Relaxed crystal structures

Cs2KZrOF5 (I4mm), relaxed in r2SCAN:
{"group": "I4mm", "cell": {"a": 6.556, "c": 9.347}, "sites": [["Cs", "4b", 0, 0.5, 0], ["K", "2a", 0, 0, 0.2431], ["Zr", "2a", 0, 0, 0.7618], ["O", "2a", 0, 0, 0.9608], ["F", "2a", 0, 0, 0.5246], ["F", "8c", 0.2221, 0.2221, 0.7375]]}
